Relaxed structures from a DFT study of these cases:
- bis(cyclopentadienyl)ruthenium adsorbed on a full inhibitor layer of butylphosphonic acid (bound by BuPO3H2 → PC4H10O3* + ½ H2; 5.7 per nm²) on bare Ru(0001)
- the reaction RuCp2 → C10H9Ru* + H* (by C-H scission; RuCp2 = bis(cyclopentadienyl)ruthenium) at a full inhibitor layer of butylphosphonic acid (bound by BuPO3H2 → PC4H10O3* + ½ H2; 5.7 per nm²) on bare Ru(0001)
- the reaction [C4H10O3P]H* + RuCp2 → [C4H10O3P]Ru(C5H5)* + CpH (RuCp2 = bis(cyclopentadienyl)ruthenium) at a full inhibitor layer of butylphosphonic acid (bound by BuPO3H2 → PC4H10O3* + ½ H2; 5.7 per nm²) on bare Ru(0001)
- bis(cyclopentadienyl)ruthenium adsorbed on a full inhibitor layer of butylphosphonic acid (bound by BuPO3H2 → PC4H10O3* + ½ H2; 5.7 per nm²), less one molecule per cell, on bare Ru(0001)
- the reaction RuCp2 → C10H9Ru* + H* (by C-H scission; RuCp2 = bis(cyclopentadienyl)ruthenium) at a full inhibitor layer of butylphosphonic acid (bound by BuPO3H2 → PC4H10O3* + ½ H2; 5.7 per nm²), less one molecule per cell, on bare Ru(0001)
- the reaction [C4H10O3P]H* + RuCp2 → [C4H10O3P]Ru(C5H5)* + CpH (RuCp2 = bis(cyclopentadienyl)ruthenium) at a full inhibitor layer of butylphosphonic acid (bound by BuPO3H2 → PC4H10O3* + ½ H2; 5.7 per nm²), less one molecule per cell, on bare Ru(0001)

They can include metastable forms and reference structures, such as a clean host or a free molecule. Learned potentials proposed many of the starting structures, and made any amorphous part.

A slab (C42H90O24P8Ru101), relaxed in r2SCAN+rVV10 with the first 50 atoms held:
265
Lattice="13.485 0 0 -6.7425 11.6784 0 0 0 32.5" pbc="T T F"
Ru 0 1.557 6
Ru 2.697 1.557 6
Ru 5.394 1.557 6
Ru 8.091 1.557 6
Ru 10.788 1.557 6
Ru -1.349 3.893 6
Ru 1.348 3.893 6
Ru 4.045 3.893 6
Ru 6.742 3.893 6
Ru 9.439 3.893 6
Ru -2.697 6.229 6
Ru 0 6.229 6
Ru 2.697 6.229 6
Ru 5.394 6.229 6
Ru 8.091 6.229 6
Ru -4.046 8.564 6
Ru -1.349 8.564 6
Ru 1.348 8.564 6
Ru 4.045 8.564 6
Ru 6.742 8.564 6
Ru -5.394 10.9 6
Ru -2.697 10.9 6
Ru 0 10.9 6
Ru 2.697 10.9 6
Ru 5.394 10.9 6
Ru 1.348 0.779 8.126
Ru 4.045 0.779 8.126
Ru 6.742 0.779 8.126
Ru 9.439 0.779 8.126
Ru 12.136 0.779 8.126
Ru 0 3.114 8.126
Ru 2.697 3.114 8.126
Ru 5.394 3.114 8.126
Ru 8.091 3.114 8.126
Ru 10.788 3.114 8.126
Ru -1.349 5.45 8.126
Ru 1.348 5.45 8.126
Ru 4.045 5.45 8.126
Ru 6.742 5.45 8.126
Ru 9.439 5.45 8.126
Ru -2.697 7.786 8.126
Ru 0 7.786 8.126
Ru 2.697 7.786 8.126
Ru 5.394 7.786 8.126
Ru 8.091 7.786 8.126
Ru -4.046 10.121 8.126
Ru -1.349 10.121 8.126
Ru 1.348 10.121 8.126
Ru 4.045 10.121 8.126
Ru 6.742 10.121 8.126
Ru 5.403 1.552 10.249
Ru 10.778 1.551 10.241
Ru 0 6.226 10.235
Ru 0.004 1.561 10.254
Ru 2.701 1.561 10.261
Ru 8.099 1.559 10.267
Ru -1.355 3.891 10.252
Ru 1.343 3.895 10.258
Ru 4.044 3.891 10.257
Ru 6.748 3.895 10.266
Ru 9.433 3.898 10.258
Ru -2.704 6.223 10.252
Ru 2.697 6.228 10.253
Ru 5.399 6.229 10.252
Ru 8.091 6.233 10.252
Ru -4.055 8.564 10.262
Ru -1.35 8.563 10.252
Ru 1.351 8.562 10.276
Ru 4.046 8.571 10.255
Ru 6.743 8.566 10.263
Ru -5.396 10.901 10.265
Ru -2.693 10.896 10.257
Ru 0.02 10.886 10.276
Ru 2.695 10.889 10.285
Ru 5.393 10.9 10.264
Ru 1.364 0.791 12.296
Ru 4.07 0.78 12.279
Ru 6.754 0.765 12.283
Ru 9.436 0.773 12.314
Ru 12.123 0.818 12.263
Ru -0.042 3.129 12.291
Ru 2.684 3.129 12.292
Ru 5.383 3.108 12.276
Ru 8.113 3.136 12.315
Ru 10.77 3.15 12.269
Ru -1.391 5.432 12.263
Ru 4.046 5.447 12.291
Ru 9.466 5.437 12.273
Ru 1.335 5.465 12.281
Ru 6.752 5.454 12.313
Ru -0.034 7.746 12.277
Ru -2.722 7.76 12.282
Ru 2.741 7.776 12.288
Ru 5.398 7.793 12.254
Ru 8.073 7.785 12.319
Ru -4.047 10.129 12.291
Ru -1.327 10.114 12.288
Ru 4.074 10.115 12.326
Ru 6.737 10.125 12.309
Ru 1.371 10.062 12.366
O 12.009 0.936 14.326
O 4.134 0.744 14.392
O 5.29 3.155 14.371
O -0.189 3.322 14.431
O 6.599 5.327 14.445
O 1.275 5.433 14.412
O -0.376 7.543 14.355
O 8.074 7.947 14.435
O -1.244 9.999 14.386
O 9.281 0.736 14.454
O 6.792 0.925 14.493
O 8.208 3.073 14.469
O 4.081 5.391 14.491
O 3.238 7.708 14.491
O -2.768 7.956 14.549
O -3.998 10.219 14.452
O 4.288 10.18 14.519
O 1.633 0.751 14.566
H 2.056 2.174 14.636
O 2.338 3.159 14.581
H -3.468 8.661 14.63
H 5.992 1.487 14.656
H 3.567 6.746 14.696
O 1.534 9.53 14.672
O 6.685 10.561 14.683
H -6.102 11.301 14.673
P 8.181 1.64 14.946
P 1.039 4.031 14.945
P 5.329 4.585 14.91
P -1.318 8.587 14.907
P -3.789 11.651 14.933
P 5.255 11.254 14.969
H 5.547 8.552 15.082
H 1.151 6.668 15.465
P 2.252 8.494 15.468
H 7.461 5.7 15.618
P 7.467 7.747 15.773
O 5.885 7.922 15.751
O 1.451 7.327 16.158
O 7.741 6.335 16.375
H -0.918 1.926 16.535
H -0.571 5.628 16.628
C 8.056 1.598 16.739
C 1.014 4.148 16.734
C 5.415 4.373 16.702
C -1.281 8.659 16.708
C -3.702 11.639 16.733
C 5.166 11.58 16.742
H 3.16 2.12 16.849
H -4.352 9.02 16.831
H 4.14 8.994 16.806
H 7.582 9.822 16.77
H 2.918 10.248 16.842
H -1.051 10.809 16.813
H 10.862 0.155 16.942
H 4.878 3.445 16.902
H 6.471 4.158 16.898
C 3.071 9.172 16.92
H 8.273 0.57 17.05
H 0.358 0.832 16.997
H 6.998 1.768 16.975
H 1.909 4.724 16.997
H -2.319 8.564 17.044
C 8.067 8.878 17.016
H -3.083 10.794 17.04
H 8.693 3.618 17.137
H -0.758 7.77 17.064
H 0.415 9.937 17.087
H -4.71 11.421 17.092
C 12.79 1.071 17.179
H 1.139 3.148 17.161
H 5.072 6.461 17.227
H 4.631 1.291 17.299
H 9.973 2.441 17.295
H -1.063 4.11 17.334
C -0.237 4.829 17.298
C -0.655 9.916 17.306
H 5.39 10.668 17.299
C 3.54 1.245 17.386
C 8.909 2.607 17.5
C 4.929 5.467 17.654
H 3.849 5.357 17.811
C 2.616 8.663 18.286
H 9.055 6.712 18.438
H 2.879 7.607 18.399
H 1.529 8.713 18.381
C 7.826 8.477 18.476
C 12.593 1.439 18.648
H 0.81 6.175 18.582
H 6.867 7.958 18.58
C 0.043 5.397 18.685
C 3.113 1.311 18.849
H 11.549 1.736 18.801
H 6.7 5.671 18.835
H -1.665 6.734 18.771
C -0.893 9.973 18.811
H 2.019 1.34 18.884
H -0.291 2.328 18.872
H -3.591 8.17 18.927
H 6.113 0.432 19.045
C 8.629 2.521 18.997
C 5.657 5.374 18.993
C 8.953 7.619 19.041
H -1.974 9.975 19.004
H 3.401 3.443 19.105
H 7.743 9.389 19.077
H 7.548 2.619 19.154
H 3.083 10.545 19.219
H 5.69 4.329 19.314
H 0.487 4.609 19.305
H -0.515 9.048 19.265
H 0.832 11.173 19.329
H 3.408 0.382 19.354
H 8.894 1.521 19.36
H 9.128 4.578 19.439
C -1.185 5.966 19.381
H 4.345 9.343 19.368
C 3.257 9.477 19.405
C -0.251 11.18 19.475
H 5.531 11.156 19.537
H -6.264 11.647 19.472
C 12.945 0.331 19.633
C 3.673 2.506 19.6
H 4.764 2.458 19.644
H -1.929 5.188 19.559
H 10.438 3.44 19.749
C 9.356 3.577 19.811
H 4.99 7.269 19.816
C 5.014 6.211 20.086
H 3.983 5.889 20.258
H -0.927 6.409 20.346
C 8.76 7.265 20.508
H 3.3 2.552 20.625
H -0.444 11.206 20.55
H 12.881 0.684 20.665
H 7.839 6.699 20.661
C 2.731 9.102 20.781
H 1.651 9.257 20.84
H 9.077 3.539 20.866
H 1.629 5.941 20.858
H 9.588 6.654 20.872
H 5.547 6.122 21.036
H 2.917 8.049 21
H 8.705 8.164 21.127
H -0.725 8.659 21.52
H 3.201 9.694 21.569
H -0.313 4.3 21.756
C 1.509 5.6 21.875
C 0.479 4.73 22.351
C -0.716 8.383 22.564
H -2.502 7.043 22.741
H 3.22 6.572 22.945
C 2.349 5.937 22.98
C -1.66 7.527 23.21
Ru 0.328 6.648 23.372
H 1.067 9.475 23.367
C 0.23 8.817 23.543
C 0.682 4.532 23.751
C 1.837 5.278 24.14
H 0.073 3.923 24.4
C -1.298 7.432 24.589
C -0.13 8.23 24.795
H 2.253 5.33 25.134
H -1.818 6.862 25.343
H 0.387 8.367 25.731

A slab (C32H80O24P8Ru100), relaxed in r2SCAN+rVV10 with the first 50 atoms held:
244
Lattice="13.485 0 0 -6.7425 11.6784 0 0 0 30" pbc="T T F"
Ru 0 1.557 6
Ru 2.697 1.557 6
Ru 5.394 1.557 6
Ru 8.091 1.557 6
Ru 10.788 1.557 6
Ru -1.349 3.893 6
Ru 1.348 3.893 6
Ru 4.045 3.893 6
Ru 6.742 3.893 6
Ru 9.439 3.893 6
Ru -2.697 6.229 6
Ru 0 6.229 6
Ru 2.697 6.229 6
Ru 5.394 6.229 6
Ru 8.091 6.229 6
Ru -4.046 8.564 6
Ru -1.349 8.564 6
Ru 1.348 8.564 6
Ru 4.045 8.564 6
Ru 6.742 8.564 6
Ru -5.394 10.9 6
Ru -2.697 10.9 6
Ru 0 10.9 6
Ru 2.697 10.9 6
Ru 5.394 10.9 6
Ru 1.348 0.779 8.126
Ru 4.045 0.779 8.126
Ru 6.742 0.779 8.126
Ru 9.439 0.779 8.126
Ru 12.136 0.779 8.126
Ru 0 3.114 8.126
Ru 2.697 3.114 8.126
Ru 5.394 3.114 8.126
Ru 8.091 3.114 8.126
Ru 10.788 3.114 8.126
Ru -1.349 5.45 8.126
Ru 1.348 5.45 8.126
Ru 4.045 5.45 8.126
Ru 6.742 5.45 8.126
Ru 9.439 5.45 8.126
Ru -2.697 7.786 8.126
Ru 0 7.786 8.126
Ru 2.697 7.786 8.126
Ru 5.394 7.786 8.126
Ru 8.091 7.786 8.126
Ru -4.046 10.121 8.126
Ru -1.349 10.121 8.126
Ru 1.348 10.121 8.126
Ru 4.045 10.121 8.126
Ru 6.742 10.121 8.126
Ru 5.403 1.552 10.249
Ru 10.779 1.552 10.241
Ru 0 6.226 10.236
Ru 0.004 1.562 10.254
Ru 2.702 1.561 10.261
Ru 8.099 1.559 10.266
Ru -1.354 3.891 10.253
Ru 1.343 3.895 10.259
Ru 4.044 3.891 10.258
Ru 6.748 3.896 10.265
Ru 9.433 3.898 10.258
Ru -2.704 6.224 10.252
Ru 2.697 6.228 10.254
Ru 5.398 6.229 10.252
Ru 8.091 6.233 10.252
Ru -4.055 8.564 10.262
Ru -1.35 8.564 10.252
Ru 1.351 8.562 10.276
Ru 4.047 8.572 10.255
Ru 6.743 8.566 10.263
Ru -5.396 10.901 10.264
Ru -2.693 10.896 10.257
Ru 0.02 10.887 10.275
Ru 2.696 10.889 10.285
Ru 5.394 10.9 10.264
Ru 1.365 0.791 12.295
Ru 4.071 0.78 12.278
Ru 6.754 0.765 12.283
Ru 9.437 0.773 12.313
Ru 12.123 0.819 12.263
Ru -0.043 3.13 12.294
Ru 2.683 3.13 12.293
Ru 5.384 3.109 12.277
Ru 8.112 3.136 12.313
Ru 10.77 3.151 12.269
Ru -1.391 5.432 12.264
Ru 4.046 5.448 12.292
Ru 9.467 5.437 12.272
Ru 1.335 5.465 12.284
Ru 6.752 5.455 12.313
Ru -0.034 7.746 12.278
Ru -2.722 7.76 12.283
Ru 2.742 7.777 12.288
Ru 5.398 7.793 12.254
Ru 8.074 7.786 12.318
Ru -4.046 10.13 12.29
Ru -1.327 10.114 12.287
Ru 4.074 10.116 12.325
Ru 6.738 10.125 12.309
Ru 1.372 10.062 12.366
O 12.012 0.935 14.328
O 4.135 0.745 14.39
O 5.294 3.157 14.372
O -0.191 3.325 14.442
O 6.603 5.331 14.445
O 1.274 5.433 14.421
O -0.375 7.546 14.356
O 8.075 7.946 14.435
O -1.245 10 14.383
O 9.283 0.738 14.452
O 6.795 0.925 14.499
O 8.208 3.076 14.46
O 4.085 5.392 14.492
O 3.245 7.714 14.493
O -3.996 10.219 14.45
O 4.289 10.18 14.519
O 1.633 0.751 14.564
H 2.056 2.175 14.634
O 2.336 3.159 14.579
O -2.766 7.956 14.554
H -3.468 8.659 14.632
H 5.995 1.487 14.659
H 3.569 6.752 14.699
O 1.537 9.532 14.664
O 6.687 10.559 14.678
H -6.1 11.297 14.668
P 8.184 1.643 14.943
P 5.333 4.586 14.91
P -1.317 8.589 14.909
P -3.788 11.652 14.93
P 1.039 4.031 14.954
P 5.257 11.252 14.967
H 5.55 8.55 15.08
H 1.162 6.665 15.461
P 2.253 8.499 15.465
H 7.464 5.703 15.621
P 7.472 7.75 15.775
O 5.89 7.93 15.758
O 1.455 7.33 16.152
O 7.744 6.338 16.379
H -0.912 1.921 16.548
C 8.079 1.622 16.736
C 1.05 4.132 16.747
C 5.421 4.381 16.703
H -0.509 5.643 16.721
C -1.273 8.673 16.71
C -3.698 11.639 16.73
C 5.174 11.572 16.741
H 3.176 2.119 16.843
H -4.339 9.009 16.834
H 4.131 9.005 16.819
H 7.605 9.828 16.761
H 2.906 10.257 16.844
H -1.041 10.824 16.767
H 10.871 0.146 16.946
H 4.892 3.448 16.907
H 6.479 4.177 16.904
C 3.061 9.182 16.923
H 0.367 0.824 16.995
H 7.028 1.808 16.987
H 1.968 4.681 16.986
C 8.078 8.88 17.015
H -3.084 10.791 17.036
H 8.292 0.597 17.06
H 8.744 3.642 17.076
H -0.742 7.792 17.072
H -2.309 8.575 17.052
H 0.42 9.958 17.081
H -4.707 11.429 17.092
C 12.799 1.06 17.183
H 10.016 2.456 17.226
H 1.166 3.124 17.154
H 5.062 6.468 17.214
H 4.646 1.283 17.281
C -0.652 9.944 17.288
H 5.399 10.656 17.293
C 3.555 1.242 17.377
C -0.158 4.837 17.373
C 8.959 2.638 17.457
H -0.994 4.134 17.453
C 4.92 5.476 17.645
H 3.839 5.361 17.79
C 2.589 8.666 18.281
H 2.857 7.612 18.391
H 1.5 8.707 18.357
H 9.071 6.738 18.458
C 7.825 8.49 18.475
H 0.986 6.16 18.594
H 6.867 7.966 18.573
C 12.605 1.413 18.656
C 0.206 5.407 18.743
C 3.141 1.309 18.843
H 11.56 1.699 18.815
C -0.91 10.044 18.788
H 2.047 1.353 18.889
H -0.285 2.304 18.887
H 6.672 5.705 18.85
H -1.476 6.776 18.891
H 6.141 0.504 18.95
C 8.725 2.591 18.963
C 5.631 5.396 18.994
H -3.597 8.202 18.964
H -1.993 10.068 18.962
H 3.45 3.435 19.108
C 8.95 7.643 19.06
H 7.73 9.405 19.069
H 7.651 2.71 19.153
H 3.032 10.542 19.244
H 3.427 0.376 19.343
H 8.989 1.597 19.343
H 5.671 4.354 19.321
H 9.253 4.654 19.338
H -0.555 9.13 19.28
H 0.826 11.224 19.317
H 0.658 4.614 19.353
H 4.29 9.339 19.412
C 3.201 9.471 19.421
C -0.26 11.261 19.426
C -0.968 6.021 19.495
H 5.57 11.112 19.514
H -6.233 11.634 19.473
C 12.969 0.298 19.629
H 4.817 2.438 19.611
C 3.726 2.494 19.59
H 10.573 3.516 19.6
C 9.497 3.659 19.718
H -1.71 5.266 19.757
H 4.942 7.291 19.797
C 4.961 6.233 20.071
H 3.924 5.914 20.215
H -0.638 6.501 20.419
C 8.729 7.289 20.523
H -0.485 11.33 20.493
H 3.376 2.532 20.624
H 12.887 0.634 20.664
H 7.83 6.683 20.652
H 9.274 3.643 20.787
C 2.639 9.079 20.78
H 1.562 9.261 20.818
H 9.572 6.724 20.926
H 5.47 6.15 21.033
H 2.801 8.017 20.978
H 8.609 8.191 21.13
H 3.103 9.645 21.589

A slab (C32H80O24P8Ru100), relaxed in r2SCAN+rVV10 with the first 50 atoms held:
244
Lattice="13.485 0 0 -6.7425 11.6784 0 0 0 30" pbc="T T F"
Ru 0 1.557 6
Ru 2.697 1.557 6
Ru 5.394 1.557 6
Ru 8.091 1.557 6
Ru 10.788 1.557 6
Ru -1.349 3.893 6
Ru 1.348 3.893 6
Ru 4.045 3.893 6
Ru 6.742 3.893 6
Ru 9.439 3.893 6
Ru -2.697 6.229 6
Ru 0 6.229 6
Ru 2.697 6.229 6
Ru 5.394 6.229 6
Ru 8.091 6.229 6
Ru -4.046 8.564 6
Ru -1.349 8.564 6
Ru 1.348 8.564 6
Ru 4.045 8.564 6
Ru 6.742 8.564 6
Ru -5.394 10.9 6
Ru -2.697 10.9 6
Ru 0 10.9 6
Ru 2.697 10.9 6
Ru 5.394 10.9 6
Ru 1.348 0.779 8.126
Ru 4.045 0.779 8.126
Ru 6.742 0.779 8.126
Ru 9.439 0.779 8.126
Ru 12.136 0.779 8.126
Ru 0 3.114 8.126
Ru 2.697 3.114 8.126
Ru 5.394 3.114 8.126
Ru 8.091 3.114 8.126
Ru 10.788 3.114 8.126
Ru -1.349 5.45 8.126
Ru 1.348 5.45 8.126
Ru 4.045 5.45 8.126
Ru 6.742 5.45 8.126
Ru 9.439 5.45 8.126
Ru -2.697 7.786 8.126
Ru 0 7.786 8.126
Ru 2.697 7.786 8.126
Ru 5.394 7.786 8.126
Ru 8.091 7.786 8.126
Ru -4.046 10.121 8.126
Ru -1.349 10.121 8.126
Ru 1.348 10.121 8.126
Ru 4.045 10.121 8.126
Ru 6.742 10.121 8.126
Ru 5.4 1.551 10.237
Ru 10.786 1.557 10.234
Ru -1.353 3.894 10.25
Ru 0 6.231 10.241
Ru 0.004 1.557 10.252
Ru 2.691 1.566 10.264
Ru 8.094 1.566 10.257
Ru 1.347 3.898 10.261
Ru 4.032 3.893 10.256
Ru 6.761 3.898 10.266
Ru 9.43 3.898 10.27
Ru -2.705 6.227 10.262
Ru 2.693 6.234 10.26
Ru 5.403 6.226 10.26
Ru 8.09 6.23 10.266
Ru -4.053 8.56 10.272
Ru -1.35 8.564 10.259
Ru 1.35 8.56 10.266
Ru 4.048 8.56 10.257
Ru 6.745 8.56 10.269
Ru -5.393 10.899 10.272
Ru -2.695 10.893 10.255
Ru 0.011 10.896 10.257
Ru 2.705 10.887 10.254
Ru 5.397 10.896 10.258
Ru 5.388 3.102 12.239
Ru 1.353 0.789 12.316
Ru 4.055 0.789 12.258
Ru 6.743 0.774 12.279
Ru 9.448 0.756 12.265
Ru 12.122 0.806 12.268
Ru -0.036 3.119 12.277
Ru 2.663 3.128 12.33
Ru 8.115 3.107 12.346
Ru 10.779 3.15 12.272
Ru -1.389 5.435 12.271
Ru 6.755 5.431 12.338
Ru 9.465 5.433 12.287
Ru 1.326 5.474 12.295
Ru 4.043 5.453 12.286
Ru -2.701 7.77 12.302
Ru -0.016 7.771 12.289
Ru 2.718 7.797 12.316
Ru 5.399 7.775 12.263
Ru 8.081 7.773 12.338
Ru -4.036 10.133 12.298
Ru -1.314 10.138 12.29
Ru 1.374 10.105 12.284
Ru 4.066 10.094 12.307
Ru 6.745 10.117 12.311
O 9.352 0.572 14.33
O 12.022 0.837 14.339
O -0.112 3.24 14.324
O 4.038 0.875 14.353
O 5.236 3.075 14.372
O 1.198 5.415 14.39
O -0.206 7.696 14.385
O 4.295 10.062 14.441
O 8.161 2.845 14.532
O 2.442 3.211 14.508
O 6.568 5.125 14.529
O 4.062 5.393 14.463
O 8.174 7.85 14.47
O -2.623 8.09 14.537
O -1.102 10.128 14.46
O -3.893 10.265 14.451
O 1.512 0.648 14.605
O 6.821 0.747 14.556
H 4.561 2.352 14.592
O 3.046 7.701 14.586
H -3.308 8.823 14.631
O 6.699 10.449 14.619
H 3.4 6.764 14.711
H -6.069 11.24 14.655
H -0.124 11.467 14.75
P 2.893 0.044 14.941
P 1.142 3.938 14.866
P 5.27 11.124 14.917
P 8.251 1.399 14.951
P 5.227 4.559 14.962
P -1.179 8.693 14.959
H 5.602 8.416 15.066
O 1.571 9.581 15.459
H 1.125 6.549 15.603
H 7.488 5.541 15.7
O 5.932 7.759 15.712
P 7.514 7.619 15.779
P 2.272 8.339 15.836
H -0.794 5.433 16.078
O 7.776 6.209 16.403
O 1.427 7.116 16.378
C 0.825 4.094 16.642
C 3.288 0.005 16.713
H 4.331 0.337 16.736
C 8.49 1.198 16.719
H 4.468 3.279 16.718
H -1.319 3.911 16.725
C 5.06 4.205 16.715
C 5.103 11.304 16.699
H 9.565 1.363 16.846
C -1.28 8.636 16.755
H 4.254 9.125 16.84
H -5.606 9.726 16.766
H 8.309 0.137 16.925
H 11.598 1.753 16.867
C -0.574 4.7 16.863
H 4.048 11.11 16.911
H -0.236 1.242 17.022
H -0.892 7.658 17.04
H -2.354 8.608 16.966
H -3.448 10.639 17.03
H 0.889 3.117 17.122
H 6.047 3.945 17.094
H 1.596 4.734 17.078
H 3.527 5.66 17.07
H -4.306 8.585 17.103
C 8.091 8.7 17.077
C 3.418 8.541 17.202
H 5.675 10.503 17.181
C 12.228 0.97 17.299
H 2.374 1.856 17.324
H 7.828 3.142 17.316
H -0.945 10.711 17.256
H 3.816 7.559 17.441
H 0.442 9.689 17.495
H 6.659 1.862 17.646
C 4.371 5.222 17.608
H -2.642 6.29 17.629
C -0.639 9.722 17.607
C 2.485 0.836 17.702
C 7.728 2.109 17.665
H 1.472 0.431 17.799
H 5.065 6.033 17.85
C -0.762 5.371 18.22
H 2.435 10.171 18.234
H -0.134 6.268 18.259
C 7.495 8.384 18.448
H 6.402 8.453 18.4
C -2.224 5.729 18.469
C 2.822 9.17 18.459
H 3.206 3.728 18.58
H 10.647 4.829 18.571
H 7.729 7.349 18.714
C 12.059 0.906 18.814
H 1.967 8.58 18.809
C 3.849 4.562 18.879
H 11.047 0.544 19.037
H 4.117 1.397 18.974
H -0.397 4.723 19.022
C 3.168 0.855 19.067
C 8.254 2.019 19.093
H 9.3 2.342 19.1
C -1.028 9.546 19.07
H 12.739 0.143 19.215
H 11.585 2.98 19.18
H 2.251 5.985 19.209
H -2.123 9.538 19.152
H 4.699 9.876 19.22
H -5.691 10.357 19.247
H -0.188 2.6 19.32
H -3.308 11.507 19.345
H 8.255 0.972 19.414
H 4.681 4.12 19.438
H -2.351 6.327 19.376
H -0.699 8.558 19.412
C -1.192 2.225 19.522
C 8.023 9.322 19.526
H -4.368 9.25 19.553
C 3.858 9.274 19.574
H -0.753 11.62 19.63
H 7.429 3.908 19.761
C 3.061 5.51 19.77
H 4.265 8.278 19.775
H 2.031 2.494 19.93
C -0.45 10.626 19.969
H 0.641 10.592 19.961
H 6.411 2.512 20.122
C 7.447 2.86 20.071
C 2.325 1.471 20.174
H 3.7 6.3 20.17
H 1.409 0.897 20.334
H 12.185 2.126 20.605
H 2.618 4.985 20.619
H 2.935 10.891 20.686
C 7.455 9.02 20.906
H 6.367 9.104 20.907
C 3.304 9.876 20.856
H -0.777 10.513 21.005
H 2.871 1.499 21.119
H 7.863 2.816 21.079
H 7.709 8.005 21.218
H 2.472 9.282 21.242
H 4.066 9.93 21.636
H 7.845 9.709 21.658
